Relaxed point defects in YMn2Ge2 (I4/mmm)

Each is one defect in a periodic cell, named by the atoms that it adds and removes. Nearby atoms may have rearranged, and its site needn't be the most stable one. Unless it was free, the lattice is the bulk crystal's, which may come from another functional.

One Y vacancy (Ge40Mn40Y19, net moment 0.1 μB), relaxed in r2SCAN:
99
Lattice="-8.1574 4.0787 0 4.0787 8.1574 0 12.2361 8.1574 -21.7658" pbc="T T T"
Ge 10.196 10.196 -20.516
Ge 6.12 14.278 -20.517
Ge 10.199 14.274 -20.517
Ge 14.276 14.276 -20.539
Ge 10.195 18.356 -20.517
Mn 10.197 8.154 -19.084
Mn 8.156 10.198 -19.076
Mn 12.236 10.197 -19.079
Mn 6.118 12.238 -19.077
Mn 10.196 12.236 -19.075
Mn 8.159 14.275 -19.077
Mn 12.241 14.274 -19.084
Mn 6.119 16.32 -19.084
Mn 10.196 16.315 -19.079
Mn 8.153 18.355 -19.083
Ge 8.159 8.156 -17.597
Ge 4.077 12.236 -17.594
Ge 8.157 12.236 -17.59
Ge 12.238 12.238 -17.594
Ge 8.156 16.317 -17.594
Y 2.039 10.196 -16.322
Y 6.118 10.197 -16.325
Y 10.197 10.196 -16.324
Y 6.118 14.276 -16.327
Y 10.197 14.275 -16.324
Ge 4.076 8.156 -15.055
Ge 8.158 8.157 -15.059
Ge 4.081 12.236 -15.055
Ge 8.156 12.238 -15.052
Ge 4.08 16.313 -15.055
Mn 2.039 8.152 -13.564
Mn 6.119 8.158 -13.573
Mn -0.001 10.197 -13.572
Mn 4.079 10.196 -13.57
Mn 8.159 10.196 -13.572
Mn 2.039 12.234 -13.572
Mn 6.118 12.24 -13.564
Mn 10.197 12.235 -13.57
Mn 4.083 14.274 -13.565
Mn 8.153 14.277 -13.564
Ge 6.116 6.119 -12.132
Ge 2.038 10.194 -12.132
Ge 6.119 10.198 -12.132
Ge 2.041 14.274 -12.132
Ge 6.118 14.275 -12.109
Y -0.002 8.157 -10.875
Y 4.078 8.159 -10.876
Y 8.157 8.157 -10.884
Y 4.079 12.233 -10.875
Y 8.159 12.236 -10.875
Ge 2.039 6.118 -9.61
Ge 6.116 6.121 -9.635
Ge 2.037 10.195 -9.635
Ge 6.121 10.199 -9.635
Ge 2.042 14.273 -9.635
Mn -0.007 6.118 -8.167
Mn 4.086 6.118 -8.166
Mn -2.04 8.158 -8.2
Mn 2.04 8.165 -8.167
Mn 6.122 8.165 -8.197
Mn -0.007 10.201 -8.196
Mn 4.079 10.197 -8.2
Mn 8.164 10.193 -8.197
Mn 2.035 12.229 -8.197
Mn 6.118 12.229 -8.167
Ge 4.088 4.068 -6.708
Ge -0.011 8.169 -6.708
Ge 4.09 8.168 -6.708
Ge 0 12.236 -6.712
Ge 4.067 12.226 -6.708
Y -2.001 6.119 -5.442
Y -2.077 10.196 -5.441
Y 2.041 10.158 -5.442
Y 6.117 10.235 -5.441
Ge -0.012 4.068 -4.175
Ge -4.068 8.146 -4.175
Ge -0.009 8.168 -4.175
Ge 4.09 8.167 -4.175
Ge 0 12.236 -4.171
Mn 0 2.039 -2.683
Mn -2.044 4.072 -2.686
Mn 2.039 4.071 -2.716
Mn -4.072 6.114 -2.687
Mn -0.007 6.118 -2.717
Mn -2.039 8.157 -2.683
Mn 2.04 8.164 -2.716
Mn -4.072 10.196 -2.716
Mn -0.007 10.201 -2.686
Mn -2.035 12.243 -2.686
Ge 2.039 6.118 -1.273
Ge -2.042 2.037 -1.248
Ge -6.116 6.12 -1.248
Ge -2.037 6.116 -1.248
Ge -2.042 10.199 -1.248
Y -4.079 4.079 0.001
Y 0 4.077 -0.007
Y -4.076 8.157 -0.007
Y -0.002 8.157 -0.007
Y 4.079 8.16 -0.008

One Mn vacancy (Ge40Mn39Y20, net moment 3.9 μB), relaxed in r2SCAN:
99
Lattice="-8.1574 4.0787 0 4.0787 8.1574 0 12.2361 8.1574 -21.7658" pbc="T T T"
Y 8.15 16.312 -21.753
Y 12.244 16.317 -21.753
Y 4.08 12.246 -21.729
Y 8.158 12.236 -21.747
Y 12.235 12.226 -21.729
Ge 10.186 14.284 -20.51
Ge 14.276 14.276 -20.514
Ge 10.209 18.346 -20.51
Ge 10.346 10.197 -20.42
Ge 5.971 14.275 -20.421
Mn 10.178 8.133 -19.071
Mn 8.205 10.193 -19.101
Mn 6.138 12.209 -19.073
Mn 10.177 12.264 -19.073
Mn 12.229 14.236 -19.057
Mn 8.11 14.281 -19.102
Mn 6.137 16.34 -19.071
Mn 10.197 16.315 -19.076
Mn 8.165 18.396 -19.056
Ge 12.235 12.135 -17.651
Ge 4.079 12.34 -17.651
Ge 8.148 8.153 -17.6
Ge 8.157 12.237 -17.598
Ge 8.167 16.32 -17.6
Y 10.215 10.198 -16.361
Y 6.099 14.274 -16.362
Y 2.039 10.197 -16.341
Y 6.114 10.202 -16.336
Y 10.201 14.271 -16.337
Ge 4.079 8.154 -15.063
Ge 8.157 8.161 -15.063
Ge 4.077 12.235 -15.1
Ge 8.158 12.236 -15.062
Ge 4.079 16.314 -15.101
Mn 2.028 8.155 -13.587
Mn 6.118 8.157 -13.576
Mn 0.001 10.191 -13.585
Mn 4.077 10.202 -13.585
Mn 8.159 10.198 -13.576
Mn 2.05 12.236 -13.586
Mn 6.106 12.236 -13.587
Mn 10.208 12.234 -13.586
Mn 4.079 14.275 -13.594
Mn 8.155 14.274 -13.576
Ge 6.119 6.115 -12.14
Ge 2.039 10.196 -12.142
Ge 6.115 10.198 -12.14
Ge 2.043 14.275 -12.141
Ge 6.113 14.274 -12.141
Y 0 8.157 -10.885
Y 4.078 8.156 -10.885
Y 8.157 8.159 -10.885
Y 4.078 12.234 -10.885
Y 8.157 12.235 -10.886
Ge 2.038 6.118 -9.633
Ge 6.118 6.118 -9.632
Ge 2.039 10.197 -9.633
Ge 6.118 10.197 -9.632
Ge 2.041 14.275 -9.634
Mn 0 6.117 -8.19
Mn 4.078 6.119 -8.191
Mn -2.039 8.158 -8.19
Mn 2.04 8.158 -8.191
Mn 6.116 8.158 -8.191
Mn -0.001 10.196 -8.19
Mn 4.078 10.196 -8.188
Mn 8.158 10.197 -8.192
Mn 2.04 12.236 -8.19
Mn 6.116 12.236 -8.191
Ge 4.078 4.079 -6.702
Ge 0 8.157 -6.701
Ge 4.078 8.157 -6.698
Ge -0.001 12.237 -6.703
Ge 4.078 12.235 -6.698
Y -2.041 6.117 -5.43
Y 2.039 6.118 -5.429
Y -2.038 10.197 -5.43
Y 2.04 10.197 -5.434
Y 6.117 10.196 -5.435
Ge -0.002 4.074 -4.154
Ge -4.08 8.158 -4.161
Ge 0.003 8.156 -4.161
Ge 4.082 8.161 -4.154
Ge 0 12.236 -4.162
Mn -2.042 4.061 -2.666
Mn 2.039 4.061 -2.669
Mn -4.091 6.117 -2.678
Mn -0.002 6.117 -2.675
Mn -2.039 8.157 -2.677
Mn 2.042 8.174 -2.668
Mn -4.076 10.197 -2.675
Mn 0.013 10.197 -2.678
Mn -2.036 12.253 -2.666
Mn 0 2.039 -2.649
Ge -2.05 2.04 -1.176
Ge -6.107 6.117 -1.177
Ge -2.043 6.116 -1.246
Ge 2.039 6.118 -1.249
Ge -2.036 10.199 -1.246

One Ge vacancy (Ge39Mn40Y20), relaxed in r2SCAN:
99
Lattice="-8.1574 4.0787 0 4.0787 8.1574 0 12.2361 8.1574 -21.7658" pbc="T T T"
Y 8.157 12.236 -21.757
Y 12.211 12.204 -21.734
Y 4.103 12.268 -21.735
Y 8.19 16.29 -21.735
Y 12.204 16.339 -21.735
Ge 14.276 14.276 -20.815
Ge 10.191 10.187 -20.51
Ge 6.124 14.285 -20.51
Ge 10.206 14.27 -20.51
Ge 10.187 18.36 -20.51
Mn 10.194 8.084 -19.133
Mn 8.153 10.195 -19.083
Mn 12.236 10.197 -19.085
Mn 6.115 12.241 -19.082
Mn 10.198 12.231 -19.082
Mn 8.162 14.278 -19.082
Mn 12.309 14.273 -19.133
Mn 10.197 16.315 -19.084
Mn 6.12 16.388 -19.133
Mn 8.084 18.357 -19.133
Ge 8.162 8.149 -17.614
Ge 4.069 12.232 -17.614
Ge 8.157 12.236 -17.603
Ge 12.244 12.241 -17.614
Ge 8.152 16.324 -17.614
Y 2.04 10.196 -16.337
Y 6.116 10.196 -16.339
Y 10.198 10.195 -16.338
Y 6.116 14.277 -16.339
Y 10.199 14.277 -16.338
Ge 4.077 8.158 -15.072
Ge 8.16 8.156 -15.072
Ge 4.078 12.234 -15.072
Ge 8.158 12.236 -15.068
Ge 4.08 16.316 -15.072
Mn 2.039 8.157 -13.58
Mn 6.118 8.157 -13.583
Mn 0 10.196 -13.581
Mn 4.079 10.196 -13.581
Mn 8.158 10.195 -13.58
Mn 2.04 12.236 -13.581
Mn 6.117 12.234 -13.58
Mn 10.198 12.238 -13.58
Mn 4.079 14.275 -13.581
Mn 8.157 14.276 -13.58
Ge 6.117 6.119 -12.141
Ge 2.039 10.196 -12.141
Ge 6.118 10.196 -12.141
Ge 2.04 14.276 -12.142
Ge 6.117 14.275 -12.139
Y 0 8.159 -10.887
Y 4.079 8.157 -10.887
Y 8.158 8.158 -10.888
Y 4.079 12.236 -10.887
Y 8.157 12.236 -10.886
Ge 2.04 6.119 -9.634
Ge 6.118 6.118 -9.633
Ge 2.04 10.196 -9.634
Ge 6.118 10.198 -9.633
Ge 2.041 14.277 -9.634
Mn 0.001 6.118 -8.189
Mn 4.077 6.119 -8.189
Mn -2.039 8.158 -8.195
Mn 2.038 8.157 -8.188
Mn 6.119 8.157 -8.194
Mn 0.001 10.198 -8.193
Mn 4.079 10.197 -8.195
Mn 8.157 10.196 -8.193
Mn 2.038 12.237 -8.194
Mn 6.118 12.238 -8.189
Ge 4.081 4.078 -6.702
Ge -0.004 8.159 -6.702
Ge 4.08 8.162 -6.703
Ge -0.001 12.236 -6.701
Ge 4.077 12.232 -6.703
Y -2.031 6.113 -5.444
Y 2.04 6.118 -5.4
Y -2.047 10.201 -5.445
Y 2.035 10.189 -5.444
Y 6.122 10.204 -5.445
Ge -0.004 4.07 -4.164
Ge -4.071 8.152 -4.164
Ge -0.007 8.161 -4.164
Ge 4.083 8.164 -4.164
Ge 0 12.236 -4.159
Mn 0 2.039 -2.677
Mn -2.036 4.044 -2.675
Mn -4.044 6.121 -2.676
Mn -2.039 8.157 -2.677
Mn -0.035 10.193 -2.676
Mn -2.043 12.27 -2.675
Mn 2.041 4.236 -2.648
Mn 0.158 6.115 -2.648
Mn 3.921 6.12 -2.647
Mn 2.037 7.998 -2.647
Ge -2.054 1.966 -1.261
Ge -1.967 6.104 -1.261
Ge -6.104 6.191 -1.262
Ge -2.112 10.211 -1.261
